Relaxed crystal structures

YRhGeH (P4/nmm), relaxed in r2SCAN:
{"group": "P4/nmm", "origin": 2, "cell": {"a": 4.042, "c": 7.347}, "sites": [["Y", "2c", 0.25, 0.25, 0.3429], ["Rh", "2a", 0.75, 0.25, 0], ["Ge", "2c", 0.25, 0.25, 0.8117], ["H", "2b", 0.75, 0.25, 0.5]]}

LiRhBeGe (F-43m), relaxed in r2SCAN:
{"group": "F-43m", "cell": {"a": 5.772}, "sites": [["Ge", "4a", 0, 0, 0], ["Be", "4b", 0.5, 0.5, 0.5], ["Rh", "4c", 0.25, 0.25, 0.25], ["Li", "4d", 0.75, 0.75, 0.75]]}

CaRhGeH (P-6m2), relaxed in r2SCAN:
{"group": "P-6m2", "cell": {"a": 4.381, "c": 3.648}, "sites": [["Ca", "1a", 0, 0, 0], ["Rh", "1d", "1/3", "2/3", 0.5], ["Ge", "1f", "2/3", "1/3", 0.5], ["H", "1c", "1/3", "2/3", 0]]}

YRhGeH (P-6m2), relaxed in r2SCAN:
{"group": "P-6m2", "cell": {"a": 4.385, "c": 3.596}, "sites": [["Y", "1a", 0, 0, 0], ["Rh", "1d", "1/3", "2/3", 0.5], ["Ge", "1f", "2/3", "1/3", 0.5], ["H", "1c", "1/3", "2/3", 0]]}

ThRhGeH (P-6m2), relaxed in r2SCAN:
{"group": "P-6m2", "cell": {"a": 4.473, "c": 3.727}, "sites": [["Th", "1a", 0, 0, 0], ["Rh", "1d", "1/3", "2/3", 0.5], ["Ge", "1f", "2/3", "1/3", 0.5], ["H", "1c", "1/3", "2/3", 0]]}

Y2RhGeH3 (Amm2), relaxed in r2SCAN:
{"group": "Amm2", "cell": {"a": 4.051, "b": 3.706, "c": 12.691}, "sites": [["Y", "2a", 0, 0, 0.154], ["Y", "2b", 0.5, 0, 0.8461], ["Rh", "2a", 0, 0, 0.4477], ["Ge", "2b", 0.5, 0, 0.5533], ["H", "2a", 0, 0, 0.7474], ["H", "2b", 0.5, 0, 0.2467], ["H", "2a", 0, 0, 0.9443]]}

ScRhGeH (P4/nmm), relaxed in r2SCAN:
{"group": "P4/nmm", "origin": 2, "cell": {"a": 3.933, "c": 6.915}, "sites": [["Sc", "2c", 0.25, 0.25, 0.3522], ["Rh", "2a", 0.75, 0.25, 0], ["Ge", "2c", 0.25, 0.25, 0.7934], ["H", "2b", 0.75, 0.25, 0.5]]}

RhBe4Ge (F-43m), relaxed in r2SCAN:
{"group": "F-43m", "cell": {"a": 6.176}, "sites": [["Rh", "4a", 0, 0, 0], ["Ge", "4c", 0.25, 0.25, 0.25], ["Be", "16e", 0.6262, 0.6262, 0.6262]]}

CaRhBe4Ge2 (P4/mmm), relaxed in r2SCAN:
{"group": "P4/mmm", "cell": {"a": 3.963, "c": 7.382}, "sites": [["Ca", "1a", 0, 0, 0], ["Rh", "1b", 0, 0, 0.5], ["Ge", "2h", 0.5, 0.5, 0.1697], ["Be", "4i", 0, 0.5, 0.3423]]}

Y2Rh3GeH2 (R-3m), relaxed in r2SCAN:
{"group": "R-3m", "cell": {"a": 5.558, "c": 12.858}, "sites": [["Y", "6c", 0, 0, 0.3829], ["Rh", "9d", 0.5, 0, 0.5], ["Ge", "3a", 0, 0, 0], ["H", "6c", 0, 0, 0.2189]]}

CaRhGeH (P4/nmm), relaxed in r2SCAN:
{"group": "P4/nmm", "origin": 2, "cell": {"a": 4.054, "c": 7.859}, "sites": [["Ca", "2c", 0.25, 0.25, 0.3561], ["Rh", "2a", 0.75, 0.25, 0], ["Ge", "2c", 0.25, 0.25, 0.8303], ["H", "2b", 0.75, 0.25, 0.5]]}

CaRhGeH (P4/nmm), relaxed in PBE:
{"group": "P4/nmm", "origin": 2, "cell": {"a": 4.085, "c": 7.831}, "sites": [["Ca", "2c", 0.25, 0.25, 0.3562], ["Rh", "2a", 0.75, 0.25, 0], ["Ge", "2c", 0.25, 0.25, 0.827], ["H", "2b", 0.75, 0.25, 0.5]]}

RhBe4Ge (F-43m), relaxed in PBE:
{"group": "F-43m", "cell": {"a": 6.211}, "sites": [["Rh", "4a", 0, 0, 0], ["Ge", "4c", 0.25, 0.25, 0.25], ["Be", "16e", 0.6263, 0.6263, 0.6263]]}
